Relaxed crystal structures

Mg3As2 (Ia-3), relaxed in r2SCANh:
{"group": "Ia-3", "cell": {"a": 12.347}, "sites": [["As", "8a", 0, 0, 0], ["As", "24d", 0.2723, 0, 0.25], ["Mg", "48e", 0.1049, 0.1357, 0.6295]]}

Ca3N2 (Ia-3), relaxed in r2SCANh:
{"group": "Ia-3", "cell": {"a": 11.398}, "sites": [["N", "8a", 0, 0, 0], ["N", "24d", 0.289, 0, 0.25], ["Ca", "48e", 0.0962, 0.1395, 0.6326]]}

ScTa3N6 (Ia-3), relaxed in r2SCANh:
{"group": "Ia-3", "cell": {"a": 9.77}, "sites": [["Sc", "8a", 0, 0, 0], ["Ta", "24d", 0.2826, 0, 0.25], ["N", "48e", 0.1016, 0.1495, 0.6299]]}

Zr3WN6 (Ia-3), relaxed in r2SCANh:
{"group": "Ia-3", "cell": {"a": 9.976}, "sites": [["W", "8a", 0, 0, 0], ["Zr", "24d", 0.2924, 0, 0.25], ["N", "48e", 0.0842, 0.1341, 0.6289]]}

Mg3Sb2 (Ia-3), relaxed in r2SCANh:
{"group": "Ia-3", "cell": {"a": 13.293}, "sites": [["Sb", "8a", 0, 0, 0], ["Sb", "24d", 0.2667, 0, 0.25], ["Mg", "48e", 0.1097, 0.1334, 0.6279]]}

Be3P2 (Ia-3), relaxed in r2SCANh:
{"group": "Ia-3", "cell": {"a": 10.188}, "sites": [["P", "8a", 0, 0, 0], ["P", "24d", 0.2565, 0, 0.25], ["Be", "48e", 0.1192, 0.1297, 0.624]]}

Mg6SbAs3 (Ia-3), relaxed in r2SCANh:
{"group": "Ia-3", "cell": {"a": 12.591}, "sites": [["Sb", "8a", 0, 0, 0], ["As", "24d", 0.2714, 0, 0.25], ["Mg", "48e", 0.1094, 0.1405, 0.6317]]}

Mg3Sb2 (P42/nmc), relaxed in r2SCANh:
{"group": "P4_2/nmc", "origin": 2, "cell": {"a": 9.36, "c": 13.377}, "sites": [["Mg", "8g", 0.25, 0.0189, 0.1244], ["Mg", "8g", 0.25, 0.5045, 0.3792], ["Mg", "8g", 0.25, 0.5175, 0.8649], ["Sb", "4c", 0.75, 0.25, 0.5024], ["Sb", "4d", 0.25, 0.25, 0.4869], ["Sb", "8f", 0.4969, 0.5031, 0.25]]}

Mg3Sb2 (I41/acd), relaxed in r2SCANh:
{"group": "I4_1/acd", "origin": 2, "cell": {"a": 13.323, "c": 26.401}, "sites": [["Mg", "32g", 0.1341, 0.3772, 0.0565], ["Mg", "32g", 0.1194, 0.637, 0.0681], ["Mg", "32g", 0.1206, 0.1228, 0.0632], ["Sb", "16d", 0, 0.25, 0.9999], ["Sb", "16e", 0.25, 0.5164, 0], ["Sb", "32g", 0.2453, 0.2562, 0.1247]]}
